Relaxed surfaces of V5B6 (Pmma)

Miller indices refer to the conventional cell with roughly a = 3.0 Å, b = 3.0 Å, c = 21.2 Å. A slab's termination, or an adsorbate's site, needn't be the most stable one. Unless it was free, the lattice is the bulk crystal's, which may come from another functional.

A (113) slab (72 B and 60 V atoms), relaxed in r2SCAN:
132
Lattice="4.2367 0 0 1.9811 22.0975 0 0 0 25.964" pbc="T T F"
B 2.719 2.586 7.326
V 0.551 3.161 7.541
B 1.614 6.691 7.474
B 4.758 10.814 7.611
B 3.689 21.765 7.562
V 3.692 7.275 7.656
B 3.668 14.945 7.743
B 1.646 1.322 7.796
V 2.602 11.401 7.797
B 2.6 18.953 7.828
V 3.769 0.525 7.881
V 1.516 15.521 7.943
V 2.672 4.72 7.996
B 0.558 5.396 7.993
B 2.556 20.616 8.022
V 1.586 8.847 8.141
B 3.705 9.517 8.134
V 4.669 19.841 8.142
V 4.738 12.976 8.278
B 2.62 13.64 8.259
V 3.637 17.103 8.388
B 5.746 17.774 8.355
B 0.638 1.887 9.299
B 3.766 6.024 9.435
V 2.738 2.545 9.512
B 5.817 21.14 9.509
B 2.678 10.154 9.575
V 1.642 6.682 9.651
B 1.592 14.283 9.711
V 4.79 10.814 9.788
B 4.752 18.355 9.781
V 3.684 21.974 9.824
V 3.706 14.944 9.921
V 0.607 4.115 9.952
B 3.826 0.694 10.05
V 3.756 8.25 10.091
V 2.628 19.192 10.093
B 2.727 4.769 10.171
V 2.669 12.386 10.228
B 1.64 8.903 10.312
B 4.762 20.014 10.304
B 4.79 13.033 10.449
V 1.59 16.521 10.353
B 3.711 17.172 10.565
B 2.789 1.281 11.345
V 0.659 1.925 11.537
B 1.693 5.418 11.475
B 4.841 9.552 11.614
B 3.728 20.534 11.584
V 3.81 6.067 11.669
V 2.722 10.207 11.808
B 3.754 13.689 11.751
B 2.676 17.753 11.849
V 5.845 21.351 11.836
V 1.637 14.342 11.945
V 2.78 3.501 11.99
B 1.746 0.084 12.082
V 1.692 7.64 12.132
V 4.792 18.585 12.103
B 0.661 4.146 12.19
B 3.808 8.285 12.329
V 4.842 11.778 12.27
B 2.68 19.402 12.346
V 3.759 15.919 12.398
B 2.721 12.42 12.467
B 1.637 16.553 12.591
B 0.71 0.673 13.373
B 3.863 4.806 13.497
V 2.825 1.307 13.566
B 2.776 8.941 13.635
B 5.885 19.921 13.618
V 1.742 5.448 13.694
V 4.892 9.586 13.832
B 1.687 13.08 13.774
B 4.838 17.142 13.882
V 3.773 20.739 13.861
V 0.711 2.884 14.019
V 3.804 13.725 13.974
V 2.72 17.973 14.128
B 5.889 21.571 14.115
B 2.83 3.537 14.213
V 3.862 7.019 14.156
V 2.774 11.159 14.295
B 1.743 7.674 14.35
V 1.688 15.301 14.427
B 4.837 18.79 14.38
B 4.891 11.808 14.489
B 3.795 15.945 14.619
B 2.873 0.054 15.399
B 1.794 4.193 15.515
V 0.757 0.705 15.611
V 3.915 4.84 15.736
B 4.944 8.323 15.652
B 3.803 19.309 15.66
B 3.856 12.457 15.793
V 2.828 8.976 15.873
B 2.758 16.532 15.914
V 5.937 20.132 15.871
V 2.878 2.282 16.043
V 1.74 13.111 16.012
V 4.881 17.349 16.14
V 1.794 6.412 16.176
B 3.813 20.969 16.183
B 0.755 2.943 16.253
V 4.942 10.544 16.313
B 3.906 7.072 16.389
B 2.818 11.202 16.529
V 3.846 14.681 16.452
B 2.748 18.183 16.455
B 1.709 15.339 16.665
V 2.947 0.123 17.576
B 2.819 21.55 17.609
B 3.964 3.586 17.705
V 1.846 4.25 17.686
B 2.879 7.709 17.83
V 0.761 8.379 17.823
V 3.896 19.482 17.822
B 1.772 18.708 17.942
V 0.831 1.705 18.021
B 1.789 11.83 17.971
V 3.912 12.506 17.968
V 2.815 16.701 18.083
B 5.965 20.371 18.136
B 2.916 2.281 18.221
V 3.982 5.825 18.167
B 4.938 15.904 18.168
V 2.892 9.951 18.308
B 1.826 6.412 18.353
V 1.797 14.065 18.423
B 4.876 17.559 18.402
B 4.97 10.535 18.49
B 3.865 14.64 18.638

A (112) slab (60 B and 50 V atoms), relaxed in r2SCAN with the first 43 atoms held:
110
Lattice="4.2367 0 0 -0.0915 21.5841 0 0 0 25.013" pbc="T T F"
V 0.564 11.223 10.542
V 1.6 16.963 10.611
B 3.764 6.431 10.663
B 3.719 17.612 10.741
V 1.646 7.092 10.795
B 0.61 2.309 10.918
V 2.682 12.83 10.864
V 2.728 2.959 11.048
B 0.564 13.491 10.996
V 3.764 8.699 11.117
B 1.646 9.363 11.25
V 0.61 4.571 11.371
B 3.719 21.073 11.433
B 2.728 5.232 11.503
V 1.692 0.337 11.603
B 3.81 1.182 11.772
B 2.682 18.324 11.963
V 0.564 19.169 12.132
B 3.764 14.274 12.233
B 2.682 20.017 12.302
V 1.646 14.935 12.365
B 0.61 10.143 12.486
V 2.728 10.807 12.619
B 1.692 6.015 12.74
V 3.764 16.547 12.687
B 1.646 17.197 12.818
V 3.81 6.676 12.872
V 0.61 12.414 12.94
B 2.774 1.894 12.995
V 0.655 2.543 13.125
B 2.728 13.075 13.073
V 1.692 8.283 13.193
B 3.81 8.948 13.326
V 2.774 4.156 13.447
B 1.646 20.657 13.51
B 0.655 4.817 13.58
V 3.764 21.505 13.68
B 1.738 0.767 13.849
B 0.61 17.908 14.04
V 2.728 18.754 14.209
B 1.692 13.858 14.309
V 3.81 14.519 14.441
B 0.61 19.602 14.379
B 3.762 0.365 7.312
V 1.59 1.13 7.622
B 3.755 1.977 7.65
B 2.611 19.143 7.852
B 2.56 20.811 7.865
B 3.678 15.148 8.134
V 0.446 20.055 8.086
V 1.524 15.741 8.283
B 0.531 11.018 8.383
V 2.613 11.624 8.513
B 1.519 18.024 8.498
B 1.604 6.899 8.633
V 3.647 17.353 8.583
B 2.67 2.804 8.681
V 3.692 7.502 8.768
V 0.51 13.236 8.848
B 2.629 13.895 8.771
V 0.558 3.357 9.001
B 3.711 9.776 9.03
V 1.592 9.111 9.098
V 2.666 5.011 9.331
B 0.553 5.652 9.282
B 1.59 21.478 9.349
V 3.775 0.744 9.571
B 1.669 1.612 9.698
B 0.519 18.727 9.858
V 2.63 19.585 10.083
B 1.603 14.67 10.154
B 0.523 20.427 10.221
V 3.717 15.348 10.304
B 2.688 10.545 10.403
B 2.777 9.724 14.555
V 0.662 10.393 14.715
B 3.859 5.601 14.804
V 1.689 16.124 14.754
B 3.788 16.8 14.906
V 1.743 6.27 14.965
V 2.776 11.997 15.003
B 0.691 1.456 15.07
V 2.825 2.153 15.189
B 0.653 12.672 15.155
V 3.862 7.871 15.259
B 1.737 8.549 15.409
V 0.709 3.741 15.502
B 2.82 4.426 15.655
V 1.723 21.092 15.727
B 3.841 20.224 15.754
B 3.931 0.321 16.08
V 0.66 18.288 16.184
B 2.779 17.508 16.342
B 2.712 19.183 16.43
B 3.861 13.436 16.529
V 1.749 14.103 16.464
V 2.832 9.984 16.711
B 0.713 9.32 16.782
V 3.875 15.697 16.776
B 1.702 16.295 16.932
B 1.8 5.197 17.032
V 3.919 5.866 16.958
V 0.726 11.594 17.047
B 2.843 1.148 17.142
V 0.775 1.796 17.205
B 2.806 12.195 17.171
V 1.814 7.472 17.297
B 3.895 8.079 17.425
V 2.899 3.333 17.516
B 0.73 3.966 17.681

A (001) slab (12 B and 10 V atoms), relaxed in r2SCAN with the first 11 atoms held:
22
Lattice="2.9633 0 0 0 3.028 0 0 0 34.0801" pbc="T T F"
B 2.222 0 11.955
B 0.741 0 12.962
V 2.222 1.514 13.64
V 0.741 0 15.279
B 2.222 1.514 15.952
B 0.741 1.514 16.963
V 2.222 0 17.637
V 0.741 1.514 19.281
B 2.222 0 19.944
B 0.741 0 20.881
V 2.222 1.514 21.744
V 0.741 0 7.339
B 2.222 1.514 7.945
B 0.741 1.514 8.945
V 2.222 0 9.626
V 0.741 1.514 11.286
B 0.741 0 22.609
B 2.222 0 23.473
V 0.741 1.514 24.32
B 2.222 0 25.221
B 0.741 0 26.161
V 2.222 1.514 26.725

A (111) slab (60 B and 50 V atoms), relaxed in r2SCAN with the first 38 atoms held:
110
Lattice="4.2367 0 0 2.0726 21.2701 0 0 0 24.7453" pbc="T T F"
B 2.728 13.637 10.481
B 1.692 6.579 10.838
V 3.81 7.249 10.906
B 4.846 18.542 10.971
V 1.692 8.88 11.069
B 3.81 9.554 11.136
V 2.728 19.4 11.057
B 4.846 20.26 11.143
B 2.774 2.501 11.495
V 0.655 3.161 11.561
B 1.692 14.537 11.635
V 2.774 4.797 11.724
V 3.81 15.208 11.702
B 0.655 5.468 11.792
V 1.692 16.844 11.866
B 3.81 17.503 11.932
B 2.774 10.451 12.29
B 3.81 21.015 12.283
V 3.856 0.605 12.369
V 4.892 11.125 12.358
B 1.738 1.463 12.455
V 2.774 12.756 12.521
B 4.892 13.426 12.588
B 3.856 6.368 12.946
V 1.738 7.038 13.013
B 2.774 18.331 13.079
V 3.856 8.669 13.176
B 1.738 9.343 13.244
V 4.892 19.189 13.165
B 2.774 20.049 13.251
B 0.701 2.291 13.602
V 2.82 2.95 13.668
B 3.856 14.326 13.742
V 0.701 4.586 13.832
V 1.738 14.997 13.809
B 2.82 5.257 13.899
V 3.856 16.633 13.973
B 1.738 17.293 14.039
B 2.728 2.998 7.313
V 0.561 3.63 7.44
B 1.62 14.984 7.468
V 2.661 5.186 7.592
B 0.581 5.837 7.616
V 3.687 15.63 7.569
V 5.811 17.187 7.732
B 3.744 17.837 7.729
B 1.65 1.849 8.027
B 1.716 0.176 8.098
B 2.684 10.924 8.126
V 4.771 11.538 8.196
B 4.785 13.824 8.234
V 3.769 1.089 8.255
V 2.667 13.166 8.37
B 3.753 6.835 8.601
B 2.658 18.763 8.705
V 1.627 7.437 8.832
B 1.636 9.742 8.889
B 2.662 20.466 8.856
V 3.745 9.112 9
V 4.773 19.607 8.977
B 0.637 2.691 9.385
V 2.736 3.39 9.472
B 3.766 14.725 9.529
V 0.608 4.996 9.637
V 1.64 15.421 9.616
B 2.735 5.701 9.688
V 3.761 17.031 9.773
B 5.896 17.736 9.824
B 5.901 21.214 10.143
B 4.851 10.639 10.177
V 1.694 0.816 10.285
B 3.818 1.671 10.348
V 2.726 11.332 10.263
V 4.842 12.955 10.395
B 4.94 10.235 14.387
B 5.971 20.811 14.394
V 1.79 0.393 14.45
V 2.824 10.924 14.481
B 3.901 1.27 14.59
V 4.94 12.542 14.615
B 2.815 13.235 14.701
B 1.78 6.141 15.049
V 3.904 6.84 15.098
B 4.915 18.105 15.184
V 2.809 18.981 15.228
V 1.789 8.452 15.258
B 3.899 9.149 15.345
B 4.904 19.849 15.365
V 0.782 2.735 15.742
B 2.902 2.096 15.872
V 2.885 4.408 15.907
V 3.918 14.762 15.88
B 1.793 14.129 15.992
V 1.789 16.438 16.048
B 0.762 5.01 16.142
B 3.914 17.017 16.314
V 3.977 0.114 16.482
V 4.994 10.707 16.505
B 1.813 1.042 16.63
B 2.878 10.045 16.637
V 2.893 12.336 16.681
B 4.979 12.95 16.754
B 3.934 20.651 16.779
B 3.932 6.015 17.118
V 1.852 6.663 17.147
V 4.992 18.785 17.205
V 3.967 8.236 17.301
B 2.83 17.939 17.261
B 1.807 8.88 17.4
B 2.823 19.575 17.44

A (110) slab (60 B and 50 V atoms), relaxed in r2SCAN:
110
Lattice="4.2367 0 0 0 21.1644 0 0 0 24.0904" pbc="T T F"
B 3.775 0.479 7.287
B 3.755 2.128 7.314
B 1.616 7.149 7.33
B 3.731 10.021 7.331
B 1.61 15.133 7.325
B 3.742 17.989 7.302
V 1.583 1.298 7.448
V 3.699 7.797 7.367
V 1.577 9.372 7.366
V 3.685 15.783 7.366
V 1.573 17.345 7.368
B 2.661 20.707 8.133
B 2.673 3.146 8.155
B 0.552 6.055 8.198
B 2.667 11.115 8.202
B 0.545 14.043 8.199
B 2.661 19.003 8.185
V 0.56 3.747 8.369
V 2.668 5.434 8.374
V 0.542 11.74 8.374
V 2.656 13.424 8.376
V 0.544 19.867 8.356
B 1.682 0.423 9.388
V 3.776 1.295 9.444
B 1.672 2.175 9.391
B 3.771 7.075 9.403
V 1.644 7.778 9.424
V 3.758 9.393 9.423
B 1.648 10.096 9.4
B 3.763 15.067 9.403
V 1.635 15.77 9.423
V 3.755 17.385 9.418
B 1.655 18.09 9.395
V 2.734 3.765 10.437
V 0.611 5.402 10.439
V 2.723 11.766 10.438
V 0.603 13.4 10.436
B 0.601 19.006 10.443
V 2.721 19.87 10.444
B 0.604 20.729 10.432
B 0.617 3.086 10.453
B 2.73 6.091 10.456
B 0.606 11.078 10.457
B 2.722 14.083 10.459
B 3.818 0.43 11.524
V 1.696 1.287 11.513
B 3.819 2.153 11.524
B 1.695 7.085 11.525
V 3.81 7.762 11.526
V 1.688 9.401 11.525
B 3.809 10.081 11.523
B 1.685 15.086 11.523
V 3.8 15.769 11.526
V 1.684 17.403 11.53
B 3.808 18.075 11.525
B 2.776 3.089 12.565
V 0.663 3.761 12.561
V 2.784 5.396 12.564
B 0.662 6.078 12.567
B 2.775 11.083 12.567
V 0.659 11.763 12.566
V 2.774 13.402 12.564
B 0.652 14.079 12.565
B 2.765 19.012 12.566
V 0.651 19.878 12.577
B 2.766 20.735 12.566
V 3.863 1.295 13.647
B 1.746 2.158 13.647
B 3.862 7.082 13.631
B 1.741 10.086 13.634
B 3.854 15.074 13.634
B 1.73 18.078 13.637
B 1.743 0.435 13.658
V 1.744 7.765 13.654
V 3.861 9.398 13.653
V 1.736 15.762 13.651
V 3.85 17.399 13.654
V 2.808 19.869 14.647
B 0.692 3.074 14.695
V 2.828 3.78 14.673
V 0.712 5.395 14.668
B 2.821 6.098 14.688
B 0.699 11.068 14.69
V 2.826 11.772 14.667
V 0.703 13.387 14.667
B 2.813 14.089 14.687
B 0.676 18.99 14.699
B 0.665 20.742 14.703
V 1.803 1.297 15.734
V 3.928 7.74 15.715
V 1.805 9.425 15.717
V 3.916 15.731 15.716
V 1.787 17.417 15.721
B 3.923 2.161 15.905
B 1.802 7.121 15.891
B 3.917 10.049 15.888
B 1.795 15.11 15.892
B 3.911 18.019 15.935
B 3.923 0.457 15.958
V 0.764 19.866 16.643
V 0.775 3.819 16.722
V 2.899 5.381 16.724
V 0.77 11.792 16.725
V 2.885 13.368 16.723
B 2.842 3.175 16.788
B 0.737 6.032 16.765
B 2.852 11.143 16.759
B 0.731 14.015 16.761
B 2.829 19.036 16.776
B 2.809 20.686 16.803

A (018) slab (72 B and 60 V atoms), relaxed in r2SCAN:
132
Lattice="2.9633 0 0 0 32.1673 0 0 0 25.3286" pbc="T T F"
B 0.741 3.265 7.393
B 2.222 7.177 7.445
B 0.741 17.183 7.357
B 0.741 23.302 7.369
B 0.741 29.374 7.393
B 0.741 11.063 7.458
V 0.741 1.025 7.65
V 0.741 21.014 7.609
V 0.741 27.09 7.612
V 0.741 14.908 7.695
V 2.222 4.881 7.819
B 0.741 6.53 7.815
B 2.222 10.424 7.841
B 2.222 16.516 7.816
V 2.222 18.773 7.792
B 2.222 22.617 7.833
V 2.222 24.874 7.798
V 2.222 30.945 7.801
B 2.222 2.617 7.851
V 0.741 8.756 7.88
V 2.222 12.639 7.877
B 2.222 28.69 7.863
B 0.741 5.473 9.343
B 0.741 13.376 9.325
B 0.741 19.47 9.268
B 0.741 25.551 9.286
B 0.741 31.624 9.293
B 2.222 9.403 9.376
V 0.741 3.288 9.581
V 0.741 17.231 9.556
V 0.741 23.311 9.552
V 0.741 29.381 9.568
V 2.222 1.056 9.747
V 2.222 7.148 9.727
V 2.222 21.075 9.711
V 2.222 27.151 9.731
V 0.741 11.075 9.758
V 2.222 14.992 9.752
B 2.222 12.782 10.041
B 2.222 18.808 10.015
B 2.222 24.884 10.025
B 2.222 30.956 10.033
B 2.222 4.848 10.054
B 0.741 8.831 10.056
B 0.741 1.717 11.298
B 0.741 15.695 11.286
B 0.741 21.754 11.263
B 0.741 27.819 11.283
B 0.741 7.713 11.362
B 2.222 11.675 11.362
V 0.741 19.504 11.527
V 0.741 25.569 11.543
V 0.741 5.519 11.572
V 0.741 31.635 11.556
V 2.222 9.414 11.702
V 0.741 13.376 11.686
V 2.222 3.312 11.801
V 2.222 17.285 11.761
V 2.222 23.35 11.767
V 2.222 29.418 11.78
B 2.222 1.054 12.04
B 0.741 11.111 12.02
B 2.222 15.09 11.989
B 2.222 21.092 12.006
B 2.222 27.158 12.025
B 2.222 7.099 12.06
B 0.741 3.991 13.323
B 0.741 9.993 13.339
B 2.222 13.972 13.309
B 0.741 17.984 13.268
B 0.741 24.029 13.289
B 0.741 30.093 13.303
V 0.741 21.771 13.528
V 0.741 27.832 13.548
V 0.741 1.734 13.561
V 0.741 7.798 13.568
V 2.222 11.707 13.642
V 0.741 15.67 13.627
V 2.222 5.579 13.802
V 2.222 19.564 13.756
V 2.222 25.615 13.773
V 2.222 31.682 13.786
B 2.222 9.388 14.043
B 0.741 13.408 13.966
B 2.222 17.37 13.966
B 2.222 23.366 14.031
B 2.222 29.432 14.045
B 2.222 3.329 14.066
B 0.741 0.199 15.304
B 0.741 6.275 15.314
B 0.741 12.301 15.288
B 2.222 16.252 15.273
B 0.741 20.235 15.274
B 0.741 26.294 15.296
V 0.741 4.008 15.617
V 0.741 10.091 15.576
V 2.222 14.008 15.57
V 0.741 17.935 15.602
V 0.741 24.027 15.582
V 0.741 30.099 15.598
V 2.222 21.796 15.747
V 2.222 1.772 15.777
V 2.222 7.852 15.773
V 2.222 27.87 15.761
B 2.222 11.707 16.004
B 0.741 15.68 15.952
B 2.222 19.61 15.985
B 2.222 25.627 16.036
B 2.222 31.699 16.043
B 2.222 5.613 16.06
V 2.222 16.327 17.449
V 0.741 0.209 17.531
B 0.741 2.466 17.496
V 0.741 6.31 17.536
B 0.741 8.567 17.512
V 0.741 12.445 17.451
B 0.741 14.659 17.488
B 2.222 18.553 17.514
V 0.741 20.202 17.509
B 0.741 22.466 17.477
V 0.741 26.306 17.528
B 0.741 28.561 17.466
V 2.222 10.175 17.634
V 2.222 4.069 17.719
V 2.222 24.058 17.679
V 2.222 30.161 17.717
B 2.222 14.02 17.871
B 0.741 17.906 17.884
B 2.222 21.818 17.935
B 2.222 27.876 17.936
B 2.222 1.781 17.959
B 2.222 7.9 17.971
